Relaxed structures from a DFT study of one V atom on free-standing monolayer 1T-SnS2 with one S vacancy in the upper face

They can include metastable forms and reference structures, such as a clean host or a free molecule. Learned potentials proposed many of the starting structures, and made any amorphous part.

A slab (S31Sn16V, net moment 1 μB), relaxed in r2SCAN+rVV10:
48
Lattice="14.6204 0 0 -7.3102 12.6617 0 0 0 17" pbc="T T F"
Sn 7.532 10.494 6.13
S 10.781 2.219 7.555
S -0.031 2.193 7.682
S 3.646 8.42 7.747
S -5.451 11.504 7.729
S 1.849 11.595 7.742
S 7.192 2.112 7.792
S 5.412 5.247 7.841
S -1.83 5.294 7.751
S 1.846 5.267 7.803
S 9.091 5.322 7.766
S -3.612 8.423 7.77
S 0.035 8.449 7.763
S 7.313 8.462 7.78
S -1.814 11.61 7.82
S 5.648 11.597 7.763
S 3.433 1.988 8.064
Sn 12.649 1.248 8.81
Sn 9.089 1.064 9.16
Sn 0.003 4.219 9.225
Sn 10.931 4.28 9.179
Sn -1.8 7.384 9.225
Sn 1.82 7.38 9.244
Sn 0.017 10.549 9.24
Sn 3.675 10.522 9.215
V 7.37 10.471 9.154
Sn 5.424 1.035 9.345
Sn 7.267 4.228 9.254
Sn 5.419 7.387 9.295
Sn 9.189 7.405 9.272
Sn -3.608 10.509 9.291
Sn 3.6 4.176 9.356
Sn 1.631 0.952 9.717
S 11.14 0.089 10.492
S 12.75 3.09 10.578
S 9.151 3.162 10.639
S 5.596 9.597 10.564
S 9.074 9.552 10.604
S 7.39 0.002 10.706
S -3.642 6.309 10.712
S -0.018 6.33 10.695
S 7.31 6.36 10.686
S -1.775 9.456 10.718
S 1.854 9.517 10.697
S 5.491 3.17 10.783
S 3.63 6.361 10.754
S 1.751 3.332 10.87
S -3.508 12.526 10.864

A slab (S31Sn16V, net moment 1 μB), relaxed in r2SCAN+rVV10:
48
Lattice="14.6204 0 0 -7.3102 12.6617 0 0 0 17" pbc="T T F"
Sn 1.986 0.888 6.13
S 10.776 2.213 7.555
S -1.81 5.26 7.742
S 1.839 5.291 7.747
S -5.38 11.627 7.729
S 5.393 11.588 7.682
S 0.088 1.969 7.763
S 3.635 2.094 7.781
S 7.244 2.125 7.767
S 5.469 5.349 7.842
S 9.075 5.374 7.794
S -3.654 8.425 7.82
S 0.008 8.404 7.763
S 3.669 8.427 7.804
S -1.792 11.576 7.77
S 1.808 11.597 7.752
S 7.302 8.691 8.064
Sn 12.55 1.081 8.809
V 1.925 1.041 9.155
Sn 9.067 1.052 9.18
Sn 0.032 4.215 9.216
Sn 10.931 4.255 9.161
Sn -1.819 7.369 9.241
Sn 1.826 7.392 9.244
Sn 0.013 10.526 9.226
Sn 3.655 10.546 9.225
Sn 5.489 0.999 9.273
Sn 3.619 4.272 9.295
Sn 7.28 4.251 9.255
Sn 9.124 7.445 9.346
Sn -3.597 10.529 9.291
Sn 5.491 7.453 9.358
Sn 7.298 10.771 9.713
S 12.801 2.967 10.492
S 3.573 0.024 10.605
S 11.008 0.072 10.578
S 1.794 3.014 10.564
S 9.145 3.153 10.641
S 5.454 3.148 10.687
S -0.007 6.295 10.698
S 11.001 6.259 10.707
S -1.769 9.468 10.719
S 1.816 9.509 10.696
S 0.023 12.659 10.713
S 3.614 6.335 10.755
S 7.308 6.319 10.784
S -5.294 9.435 10.863
S 5.298 9.477 10.87
